Relaxed structures: P63/mmc Re(0001) on P6/mmm YB2(10-11)

12 cells of Re(0001) on 5 of YB2(10-11), with [01-10] along [4-51-3]; the film is strained by +0.8% and −0.2% in the plane and −0.1% along its normal. The learned potential PET-MAD placed the film on the substrate, for up to three pairs of terminations. DFT then relaxed up to 6 Å on each side of the interface, with the rest of the substrate held and the rest of the film rigid, and the same atoms of each slab alone.

The interface (B60Re72Y30), relaxed in r2SCAN+rVV10:
162
Lattice="-8.2395 -4.8007 0 8.2395 -4.8007 0 0 0 38.4" pbc="T T F"
Y -1.647 -8.563 6.711
Y 1.649 -8.563 6.711
Y -3.295 -3.763 6.711
Y 0.001 -3.763 6.711
Y 3.296 -3.763 6.711
B -3.293 -6.433 6.752
B 0.002 -6.433 6.752
B 3.298 -6.433 6.752
B -1.645 -1.632 6.752
B 1.65 -1.632 6.752
B -4.942 -5.883 7.217
B -1.647 -5.883 7.217
B 1.649 -5.883 7.217
B 4.945 -5.883 7.217
B 0.001 -1.083 7.217
B 0 -9.447 8.759
B -4.944 -4.646 8.759
B -1.648 -4.646 8.759
B 1.648 -4.646 8.759
B 4.944 -4.646 8.759
Y -3.296 -6.806 9.197
Y 0 -6.806 9.197
Y 3.296 -6.806 9.197
Y -1.648 -2.006 9.197
Y 1.648 -2.006 9.197
B -6.593 -4.107 9.484
B -3.297 -4.107 9.484
B -0.001 -4.107 9.484
B 3.295 -4.107 9.484
B 6.591 -4.107 9.484
B -1.647 -7.781 11.064
B 1.649 -7.781 11.064
B -3.294 -2.981 11.064
B 0.001 -2.981 11.064
B 3.297 -2.981 11.064
Y -4.944 -5.091 11.437
Y -1.648 -5.091 11.437
Y 1.648 -5.091 11.437
Y 4.944 -5.091 11.437
Y 0 -0.29 11.437
B -3.296 -7.208 11.82
B 0 -7.208 11.82
B 3.296 -7.208 11.82
B -1.648 -2.408 11.82
B 1.648 -2.408 11.82
B -3.296 -6.077 13.35
B 0 -6.077 13.35
B 3.296 -6.077 13.35
B -1.648 -1.276 13.35
B 1.648 -1.276 13.35
Y -1.648 -8.195 13.732
Y 1.648 -8.195 13.732
Y -3.296 -3.394 13.732
Y 0 -3.394 13.732
Y 3.296 -3.394 13.732
B -4.95 -5.52 14.103
B -1.637 -5.521 14.102
B 1.652 -5.523 14.121
B 4.947 -5.529 14.123
B -0.006 -0.724 14.126
B -0.011 -9.208 15.619
B -4.918 -4.409 15.582
B -1.666 -4.409 15.587
B 1.657 -4.402 15.611
B 4.947 -4.428 15.614
Y -3.291 -6.544 16.034
Y -0.031 -6.512 16.047
Y 3.284 -6.537 16.087
Y -1.643 -1.751 16.124
Y 1.682 -1.707 16.053
B -3.288 -3.954 16.19
B 1.613 -8.609 16.383
B 3.314 -3.852 16.375
B 6.581 -3.856 16.379
B 0.031 -3.807 16.376
B -1.698 -7.508 17.958
B 1.48 -7.454 17.998
B 3.365 -2.687 17.956
B 0.153 -2.642 18.006
Y 0.053 -9.553 18.236
Y 1.607 -4.74 18.213
Y 4.933 -4.718 18.241
Y -4.884 -4.582 18.257
Y -1.672 -4.644 18.283
B -3.279 -6.906 18.715
B -0.195 -6.911 18.725
B 1.881 -2.088 18.734
B 2.699 -6.908 19.136
B -1.191 -2.125 19.056
B -2.969 -2.327 19.241
Re -1.804 -7.858 20.303
Re 3.502 -3.052 20.304
Re 0.657 -3.033 20.427
Re 1.043 -7.869 20.452
Re -3.256 -5.585 20.735
Re -6.08 -5.528 20.735
Re -0.409 -5.577 20.753
Re 2.336 -5.421 20.808
Re -4.521 -3.116 20.807
Re 5.004 -5.487 20.911
Re -1.889 -3.175 20.931
Re -0.584 -0.636 20.866
Re -3.252 -7.158 22.748
Re 2.227 -2.335 22.747
Re -0.491 -7.14 22.77
Re 2.229 -7.093 22.853
Re -4.62 -4.751 22.879
Re -1.892 -4.782 22.922
Re -7.329 -4.672 22.857
Re 0.834 -4.677 22.856
Re 3.601 -4.648 22.885
Re 6.382 -4.644 22.895
Re -0.464 -2.286 22.923
Re -3.255 -2.282 22.968
Re -6.011 -5.543 25.12
Re -3.255 -5.527 25.147
Re -0.477 -5.54 25.122
Re 2.251 -5.538 25.126
Re -4.636 -3.144 25.146
Re -0.509 -0.725 25.136
Re -1.879 -7.899 25.171
Re 0.857 -7.931 25.161
Re 4.989 -5.514 25.153
Re -1.864 -3.144 25.154
Re 0.892 -3.131 25.174
Re 3.625 -3.108 25.163
Re -3.248 -7.11 27.311
Re -0.502 -7.11 27.311
Re 2.245 -7.11 27.311
Re -7.368 -4.709 27.311
Re -4.622 -4.709 27.311
Re -1.875 -4.709 27.311
Re 0.871 -4.709 27.311
Re 3.618 -4.709 27.311
Re 6.364 -4.709 27.311
Re -3.248 -2.309 27.311
Re -0.502 -2.309 27.311
Re 2.245 -2.309 27.311
Re -1.875 -7.913 29.57
Re 0.871 -7.913 29.57
Re -5.995 -5.513 29.57
Re -3.249 -5.513 29.57
Re -0.502 -5.513 29.57
Re 2.244 -5.513 29.57
Re 4.991 -5.513 29.57
Re -4.622 -3.112 29.57
Re -1.875 -3.112 29.57
Re 0.871 -3.112 29.57
Re 3.618 -3.112 29.57
Re -0.502 -0.712 29.57
Re -3.249 -7.107 31.68
Re -0.502 -7.107 31.68
Re 2.244 -7.107 31.68
Re -7.368 -4.707 31.68
Re -4.622 -4.707 31.68
Re -1.875 -4.707 31.68
Re 0.871 -4.707 31.68
Re 3.618 -4.707 31.68
Re 6.364 -4.707 31.68
Re -3.249 -2.307 31.68
Re -0.502 -2.307 31.68
Re 2.244 -2.307 31.68

The strained slab of P63/mmc Re(0001) alone (Re72), relaxed in r2SCAN+rVV10:
72
Lattice="-8.2395 -4.8007 0 8.2395 -4.8007 0 0 0 24" pbc="T T F"
Re -1.846 -7.941 6.557
Re 0.901 -7.941 6.557
Re -5.966 -5.54 6.557
Re -3.219 -5.54 6.557
Re -0.473 -5.54 6.557
Re 2.274 -5.54 6.557
Re 5.02 -5.54 6.557
Re -4.593 -3.14 6.557
Re -1.846 -3.14 6.557
Re 0.901 -3.14 6.557
Re 3.647 -3.14 6.557
Re -0.473 -0.74 6.557
Re -3.219 -7.141 8.637
Re -0.473 -7.141 8.637
Re 2.274 -7.141 8.637
Re -7.339 -4.74 8.637
Re -4.593 -4.74 8.637
Re -1.846 -4.74 8.637
Re 0.9 -4.74 8.637
Re 3.647 -4.74 8.637
Re 6.394 -4.74 8.637
Re -3.219 -2.34 8.637
Re -0.473 -2.34 8.637
Re 2.274 -2.34 8.637
Re -1.846 -7.918 10.949
Re 0.901 -7.918 10.949
Re -5.965 -5.517 10.949
Re -3.219 -5.517 10.949
Re -0.473 -5.517 10.949
Re 2.274 -5.517 10.949
Re 5.021 -5.517 10.949
Re -4.592 -3.117 10.949
Re -1.846 -3.117 10.949
Re 0.901 -3.117 10.949
Re 3.647 -3.117 10.949
Re -0.472 -0.717 10.949
Re -3.219 -7.094 13.104
Re -0.473 -7.094 13.104
Re 2.274 -7.094 13.104
Re -7.339 -4.694 13.104
Re -4.592 -4.694 13.104
Re -1.846 -4.694 13.104
Re 0.901 -4.694 13.104
Re 3.647 -4.694 13.104
Re 6.394 -4.694 13.104
Re -3.219 -2.294 13.104
Re -0.473 -2.294 13.104
Re 2.274 -2.294 13.104
Re -1.846 -7.898 15.363
Re 0.901 -7.898 15.363
Re -5.966 -5.497 15.363
Re -3.219 -5.497 15.363
Re -0.473 -5.497 15.363
Re 2.274 -5.497 15.363
Re 5.02 -5.497 15.363
Re -4.592 -3.097 15.363
Re -1.846 -3.097 15.363
Re 0.901 -3.097 15.363
Re 3.647 -3.097 15.363
Re -0.473 -0.697 15.363
Re -3.219 -7.092 17.474
Re -0.473 -7.092 17.474
Re 2.274 -7.092 17.474
Re -7.339 -4.692 17.474
Re -4.593 -4.692 17.474
Re -1.846 -4.692 17.474
Re 0.9 -4.692 17.474
Re 3.647 -4.692 17.474
Re 6.393 -4.692 17.474
Re -3.219 -2.292 17.474
Re -0.473 -2.292 17.474
Re 2.274 -2.292 17.474
